Relaxed structures from a DFT study of cyclo[CH2CH2CH2CH2CH2CH2] adsorbed on Si-terminated tetragonal MoSi2(112)

They can include metastable forms and reference structures, such as a clean host or a free molecule. Learned potentials proposed many of the starting structures, and made any amorphous part.

A slab (C6H12Mo24Si60), relaxed in rev-vdW-DF2 with the first 48 atoms held:
102
Lattice="12.8556 0 0 -3.222 9.6417 0 0 0 27.5" pbc="T T F"
Si 3.178 3.18 6
Si 9.606 3.18 6
Si -0.039 6.394 6
Si 6.389 6.394 6
Si 3.172 9.608 6
Si 9.6 9.608 6
Si 5.609 2.397 6.673
Si 12.036 2.397 6.673
Si 2.392 5.611 6.673
Si 8.82 5.611 6.673
Si -0.825 8.825 6.673
Si 5.603 8.825 6.673
Mo 1.581 1.583 7.321
Mo 8.009 1.583 7.321
Mo 4.793 4.797 7.321
Mo 11.22 4.797 7.321
Mo 1.576 8.011 7.321
Mo 8.004 8.011 7.321
Si 3.982 0.769 7.968
Si 10.41 0.769 7.968
Si 0.765 3.983 7.968
Si 7.193 3.983 7.968
Si 3.977 7.197 7.968
Si 10.404 7.197 7.968
Si 3.196 3.199 8.641
Si 9.624 3.199 8.641
Si -0.02 6.413 8.641
Si 6.407 6.413 8.641
Si 3.191 9.627 8.641
Si 9.619 9.627 8.641
Mo 5.597 2.385 9.289
Mo 12.024 2.385 9.289
Mo 2.38 5.599 9.289
Mo 8.808 5.599 9.289
Mo -0.836 8.813 9.289
Mo 5.591 8.813 9.289
Si 1.57 1.571 9.937
Si 7.997 1.571 9.937
Si 4.781 4.785 9.937
Si 11.209 4.785 9.937
Si 1.564 7.999 9.937
Si 7.992 7.999 9.937
Si 4 0.787 10.609
Si 10.428 0.787 10.609
Si 0.784 4.001 10.609
Si 7.212 4.001 10.609
Si 3.995 7.215 10.609
Si 10.423 7.215 10.609
Mo 3.189 3.189 11.262
Mo 9.617 3.19 11.262
Mo -0.028 6.404 11.263
Mo 6.401 6.403 11.262
Mo 3.183 9.617 11.257
Mo 9.611 9.617 11.262
Si 5.603 8.832 11.848
Si 5.61 2.403 11.851
Si 12.037 2.404 11.851
Si 2.392 5.617 11.85
Si 8.82 5.617 11.852
Si -0.824 8.831 11.85
Si 1.591 1.572 12.731
Si 8.019 1.573 12.733
Si 4.802 4.785 12.73
Si 11.231 4.787 12.733
Si 1.586 8 12.733
Si 8.014 7.999 12.731
Mo 4.025 0.809 13.166
Mo 10.453 0.809 13.167
Mo 0.808 4.022 13.168
Mo 7.235 4.021 13.168
Mo -2.409 7.236 13.168
Mo 4.02 7.235 13.16
Si 3.219 9.583 13.848
Si 3.22 3.154 13.86
Si 9.649 3.154 13.861
Si 0.007 6.37 13.862
Si 6.43 6.366 13.86
Si 9.642 9.583 13.86
Si -0.614 2.31 14.329
Si 5.805 2.313 14.331
Si 2.599 5.526 14.327
Si 9.026 5.523 14.331
Si -0.625 8.743 14.327
Si 5.809 8.736 14.322
H 2.11 8.327 16.159
H 7.21 0.487 16.64
H 4.556 7.56 16.74
C 1.907 8.329 17.248
H 4.833 0.84 17.276
H 2.568 6.267 17.446
H 0.835 8.092 17.363
C 6.924 0.412 17.709
C 5.431 0.08 17.808
C 4.259 7.587 17.806
C 2.769 7.25 17.909
H 7.129 1.401 18.152
H 4.865 6.819 18.317
H 5.633 9.214 18.253
C 4.563 8.976 18.376
H 5.121 0.121 18.868
H 2.487 7.157 18.974
H 4.363 8.975 19.463

A slab (C6H12Mo24Si60), relaxed in rev-vdW-DF2 with the first 48 atoms held:
102
Lattice="12.8556 0 0 -3.222 9.6417 0 0 0 27.5" pbc="T T F"
Si 3.178 3.18 6
Si 9.606 3.18 6
Si -0.039 6.394 6
Si 6.389 6.394 6
Si 3.172 9.608 6
Si 9.6 9.608 6
Si 5.609 2.397 6.673
Si 12.036 2.397 6.673
Si 2.392 5.611 6.673
Si 8.82 5.611 6.673
Si -0.825 8.825 6.673
Si 5.603 8.825 6.673
Mo 1.581 1.583 7.321
Mo 8.009 1.583 7.321
Mo 4.793 4.797 7.321
Mo 11.22 4.797 7.321
Mo 1.576 8.011 7.321
Mo 8.004 8.011 7.321
Si 3.982 0.769 7.968
Si 10.41 0.769 7.968
Si 0.765 3.983 7.968
Si 7.193 3.983 7.968
Si 3.977 7.197 7.968
Si 10.404 7.197 7.968
Si 3.196 3.199 8.641
Si 9.624 3.199 8.641
Si -0.02 6.413 8.641
Si 6.407 6.413 8.641
Si 3.191 9.627 8.641
Si 9.619 9.627 8.641
Mo 5.597 2.385 9.289
Mo 12.024 2.385 9.289
Mo 2.38 5.599 9.289
Mo 8.808 5.599 9.289
Mo -0.836 8.813 9.289
Mo 5.591 8.813 9.289
Si 1.57 1.571 9.937
Si 7.997 1.571 9.937
Si 4.781 4.785 9.937
Si 11.209 4.785 9.937
Si 1.564 7.999 9.937
Si 7.992 7.999 9.937
Si 4 0.787 10.609
Si 10.428 0.787 10.609
Si 0.784 4.001 10.609
Si 7.212 4.001 10.609
Si 3.995 7.215 10.609
Si 10.423 7.215 10.609
Mo 3.188 3.19 11.263
Mo 9.617 3.189 11.262
Mo -0.029 6.404 11.262
Mo 6.399 6.403 11.257
Mo 3.183 9.617 11.261
Mo 9.611 9.617 11.263
Si 2.392 5.617 11.849
Si 8.819 5.618 11.849
Si 5.609 2.403 11.852
Si 12.036 2.403 11.852
Si -0.824 8.832 11.851
Si 5.604 8.831 11.851
Si 1.592 1.573 12.732
Si 8.018 1.571 12.731
Si 4.802 4.787 12.733
Si 11.23 4.785 12.73
Si 1.585 8.001 12.731
Si 8.013 8 12.734
Mo 4.024 0.809 13.168
Mo 10.452 0.807 13.168
Mo 0.807 4.023 13.168
Mo 7.236 4.022 13.161
Mo -2.409 7.237 13.167
Mo 4.019 7.237 13.164
Si 6.434 6.37 13.848
Si 3.222 3.158 13.863
Si 9.647 3.151 13.86
Si 0.002 6.37 13.86
Si 3.215 9.585 13.86
Si 9.643 9.582 13.861
Si -0.614 2.309 14.33
Si 5.808 2.318 14.332
Si 2.586 5.535 14.324
Si 9.029 5.519 14.324
Si -0.623 8.74 14.329
Si 5.799 8.74 14.33
H 5.276 5.282 16.194
H 7.348 6.878 16.612
H 7.614 4.262 16.797
H 5.031 7.521 17.235
C 5.079 5.348 17.283
H 3.986 5.242 17.404
H 5.494 3.232 17.56
C 7.061 6.87 17.683
C 5.541 6.715 17.793
C 7.331 4.36 17.863
C 5.812 4.201 17.984
H 7.38 7.843 18.092
H 8.886 5.832 18.25
H 7.847 3.547 18.399
C 7.796 5.724 18.384
H 5.24 6.83 18.851
H 5.53 4.185 19.053
H 7.605 5.782 19.471

A slab (C6H12Mo24Si60), relaxed in rev-vdW-DF2 with the first 48 atoms held:
102
Lattice="12.8556 0 0 -3.222 9.6417 0 0 0 27.5" pbc="T T F"
Si 3.178 3.18 6
Si 9.606 3.18 6
Si -0.039 6.394 6
Si 6.389 6.394 6
Si 3.172 9.608 6
Si 9.6 9.608 6
Si 5.609 2.397 6.673
Si 12.036 2.397 6.673
Si 2.392 5.611 6.673
Si 8.82 5.611 6.673
Si -0.825 8.825 6.673
Si 5.603 8.825 6.673
Mo 1.581 1.583 7.321
Mo 8.009 1.583 7.321
Mo 4.793 4.797 7.321
Mo 11.22 4.797 7.321
Mo 1.576 8.011 7.321
Mo 8.004 8.011 7.321
Si 3.982 0.769 7.968
Si 10.41 0.769 7.968
Si 0.765 3.983 7.968
Si 7.193 3.983 7.968
Si 3.977 7.197 7.968
Si 10.404 7.197 7.968
Si 3.196 3.199 8.641
Si 9.624 3.199 8.641
Si -0.02 6.413 8.641
Si 6.407 6.413 8.641
Si 3.191 9.627 8.641
Si 9.619 9.627 8.641
Mo 5.597 2.385 9.289
Mo 12.024 2.385 9.289
Mo 2.38 5.599 9.289
Mo 8.808 5.599 9.289
Mo -0.836 8.813 9.289
Mo 5.591 8.813 9.289
Si 1.57 1.571 9.937
Si 7.997 1.571 9.937
Si 4.781 4.785 9.937
Si 11.209 4.785 9.937
Si 1.564 7.999 9.937
Si 7.992 7.999 9.937
Si 4 0.787 10.609
Si 10.428 0.787 10.609
Si 0.784 4.001 10.609
Si 7.212 4.001 10.609
Si 3.995 7.215 10.609
Si 10.423 7.215 10.609
Mo 3.189 3.19 11.262
Mo 9.616 3.19 11.261
Mo -0.027 6.403 11.262
Mo 6.399 6.404 11.263
Mo 3.183 9.618 11.262
Mo 9.61 9.617 11.257
Si -0.825 8.832 11.85
Si 5.603 8.831 11.848
Si 5.609 2.404 11.851
Si 12.037 2.403 11.851
Si 2.392 5.617 11.852
Si 8.82 5.617 11.851
Si 1.59 1.573 12.733
Si 8.018 1.574 12.731
Si 4.803 4.787 12.733
Si 11.229 4.786 12.732
Si 1.585 7.999 12.731
Si 8.013 8.001 12.734
Mo 4.024 0.809 13.167
Mo 10.452 0.81 13.164
Mo 0.807 4.021 13.168
Mo 7.235 4.023 13.168
Mo -2.409 7.236 13.161
Mo 4.018 7.237 13.167
Si 9.645 9.585 13.848
Si 3.221 3.155 13.861
Si 9.647 3.158 13.86
Si 0.002 6.367 13.86
Si 6.433 6.373 13.862
Si 3.213 9.584 13.859
Si -0.627 2.316 14.33
Si 5.809 2.314 14.33
Si 2.596 5.524 14.331
Si 9.017 5.533 14.331
Si -0.622 8.737 14.326
Si 5.795 8.75 14.323
H 8.431 8.429 16.157
H 0.776 0.478 16.638
H -2.051 7.522 16.792
H 11.273 0.994 17.224
C 8.209 8.468 17.242
H 7.121 8.304 17.34
H 8.727 6.372 17.495
C 0.469 0.441 17.703
C 11.812 0.208 17.781
C 8.986 7.349 17.941
C -2.359 7.587 17.853
H 0.73 1.422 18.132
H -0.89 9.13 18.294
H -1.812 6.793 18.387
C -1.974 8.964 18.403
H 11.487 0.29 18.834
H 8.684 7.3 19.003
H -2.191 8.996 19.487

A slab (C6H12Mo24Si60), relaxed in rev-vdW-DF2 with the first 48 atoms held:
102
Lattice="12.8556 0 0 -3.222 9.6417 0 0 0 27.5" pbc="T T F"
Si 3.178 3.18 6
Si 9.606 3.18 6
Si -0.039 6.394 6
Si 6.389 6.394 6
Si 3.172 9.608 6
Si 9.6 9.608 6
Si 5.609 2.397 6.673
Si 12.036 2.397 6.673
Si 2.392 5.611 6.673
Si 8.82 5.611 6.673
Si -0.825 8.825 6.673
Si 5.603 8.825 6.673
Mo 1.581 1.583 7.321
Mo 8.009 1.583 7.321
Mo 4.793 4.797 7.321
Mo 11.22 4.797 7.321
Mo 1.576 8.011 7.321
Mo 8.004 8.011 7.321
Si 3.982 0.769 7.968
Si 10.41 0.769 7.968
Si 0.765 3.983 7.968
Si 7.193 3.983 7.968
Si 3.977 7.197 7.968
Si 10.404 7.197 7.968
Si 3.196 3.199 8.641
Si 9.624 3.199 8.641
Si -0.02 6.413 8.641
Si 6.407 6.413 8.641
Si 3.191 9.627 8.641
Si 9.619 9.627 8.641
Mo 5.597 2.385 9.289
Mo 12.024 2.385 9.289
Mo 2.38 5.599 9.289
Mo 8.808 5.599 9.289
Mo -0.836 8.813 9.289
Mo 5.591 8.813 9.289
Si 1.57 1.571 9.937
Si 7.997 1.571 9.937
Si 4.781 4.785 9.937
Si 11.209 4.785 9.937
Si 1.564 7.999 9.937
Si 7.992 7.999 9.937
Si 4 0.787 10.609
Si 10.428 0.787 10.609
Si 0.784 4.001 10.609
Si 7.212 4.001 10.609
Si 3.995 7.215 10.609
Si 10.423 7.215 10.609
Mo 3.188 3.19 11.262
Mo 9.617 3.189 11.258
Mo -0.028 6.404 11.263
Mo 6.4 6.404 11.262
Mo 3.183 9.617 11.263
Mo 9.612 9.617 11.262
Si 12.037 2.404 11.849
Si 8.82 5.617 11.85
Si 5.609 2.403 11.851
Si 2.392 5.618 11.851
Si -0.824 8.831 11.851
Si 5.604 8.832 11.851
Si 1.592 1.571 12.732
Si 8.019 1.572 12.733
Si 4.802 4.786 12.73
Si 11.232 4.786 12.73
Si 1.587 8 12.733
Si 8.014 7.999 12.73
Mo 4.025 0.809 13.168
Mo 10.454 0.808 13.164
Mo 0.808 4.022 13.168
Mo 7.236 4.022 13.163
Mo -2.408 7.236 13.168
Mo 4.019 7.237 13.168
Si 9.649 3.155 13.848
Si 3.221 3.155 13.86
Si 0.005 6.367 13.861
Si 6.432 6.366 13.861
Si 3.218 9.585 13.862
Si 9.644 9.58 13.86
Si -0.612 2.305 14.326
Si 5.81 2.315 14.331
Si 2.596 5.524 14.33
Si 9.024 5.522 14.325
Si -0.617 8.736 14.33
Si 5.812 8.737 14.328
H 8.537 1.992 16.173
H 10.524 3.684 16.625
H 8.027 4.463 16.9
H 10.7 1.258 17.132
H 8.261 0.687 17.331
C 8.584 1.74 17.251
H 6.604 2.562 17.609
C 10.028 1.893 17.736
C 10.484 3.355 17.683
C 7.626 2.658 18.015
C 8.087 4.116 17.951
H 11.511 3.453 18.074
C 9.527 4.273 18.449
H 9.851 5.323 18.358
H 7.406 4.762 18.529
H 10.103 1.528 18.777
H 7.577 2.337 19.072
H 9.567 4.021 19.525

A slab (C6H12Mo24Si60), relaxed in rev-vdW-DF2 with the first 48 atoms held:
102
Lattice="12.8556 0 0 -3.222 9.6417 0 0 0 27.5" pbc="T T F"
Si 3.178 3.18 6
Si 9.606 3.18 6
Si -0.039 6.394 6
Si 6.389 6.394 6
Si 3.172 9.608 6
Si 9.6 9.608 6
Si 5.609 2.397 6.673
Si 12.036 2.397 6.673
Si 2.392 5.611 6.673
Si 8.82 5.611 6.673
Si -0.825 8.825 6.673
Si 5.603 8.825 6.673
Mo 1.581 1.583 7.321
Mo 8.009 1.583 7.321
Mo 4.793 4.797 7.321
Mo 11.22 4.797 7.321
Mo 1.576 8.011 7.321
Mo 8.004 8.011 7.321
Si 3.982 0.769 7.968
Si 10.41 0.769 7.968
Si 0.765 3.983 7.968
Si 7.193 3.983 7.968
Si 3.977 7.197 7.968
Si 10.404 7.197 7.968
Si 3.196 3.199 8.641
Si 9.624 3.199 8.641
Si -0.02 6.413 8.641
Si 6.407 6.413 8.641
Si 3.191 9.627 8.641
Si 9.619 9.627 8.641
Mo 5.597 2.385 9.289
Mo 12.024 2.385 9.289
Mo 2.38 5.599 9.289
Mo 8.808 5.599 9.289
Mo -0.836 8.813 9.289
Mo 5.591 8.813 9.289
Si 1.57 1.571 9.937
Si 7.997 1.571 9.937
Si 4.781 4.785 9.937
Si 11.209 4.785 9.937
Si 1.564 7.999 9.937
Si 7.992 7.999 9.937
Si 4 0.787 10.609
Si 10.428 0.787 10.609
Si 0.784 4.001 10.609
Si 7.212 4.001 10.609
Si 3.995 7.215 10.609
Si 10.423 7.215 10.609
Mo 3.189 3.189 11.257
Mo 9.616 3.19 11.262
Mo -0.028 6.404 11.262
Mo 6.4 6.404 11.263
Mo 3.184 9.617 11.261
Mo 9.611 9.617 11.263
Si 5.609 2.404 11.85
Si 2.393 5.617 11.849
Si 12.037 2.403 11.852
Si 8.82 5.618 11.852
Si -0.824 8.832 11.851
Si 5.604 8.832 11.851
Si 1.591 1.572 12.733
Si 8.019 1.571 12.733
Si 4.803 4.787 12.731
Si 11.23 4.786 12.73
Si 1.586 7.999 12.73
Si 8.014 8 12.733
Mo 4.026 0.808 13.164
Mo 10.453 0.809 13.168
Mo 0.808 4.022 13.162
Mo 7.235 4.022 13.168
Mo -2.408 7.237 13.168
Mo 4.02 7.236 13.167
Si 3.222 3.157 13.847
Si 9.649 3.155 13.86
Si 0.004 6.367 13.861
Si 6.432 6.368 13.861
Si 3.216 9.582 13.86
Si 9.645 9.584 13.862
Si -0.616 2.315 14.332
Si 5.811 2.309 14.328
Si 2.592 5.527 14.324
Si 9.024 5.524 14.33
Si -0.617 8.738 14.328
Si 5.809 8.737 14.33
H 2.174 2.029 16.19
H 4.031 3.875 16.612
H 1.475 4.468 16.868
H 4.384 1.481 17.167
C 2.237 1.802 17.273
H 1.995 0.73 17.373
H 0.2 2.478 17.613
C 4.01 3.565 17.676
C 3.664 2.075 17.757
C 1.559 4.147 17.925
C 1.211 2.659 18.017
H 5.024 3.748 18.068
H 3.226 5.493 18.308
C 2.983 4.423 18.421
H 0.83 4.749 18.491
H 3.763 1.737 18.805
H 1.183 2.357 19.081
H 3.039 4.198 19.502
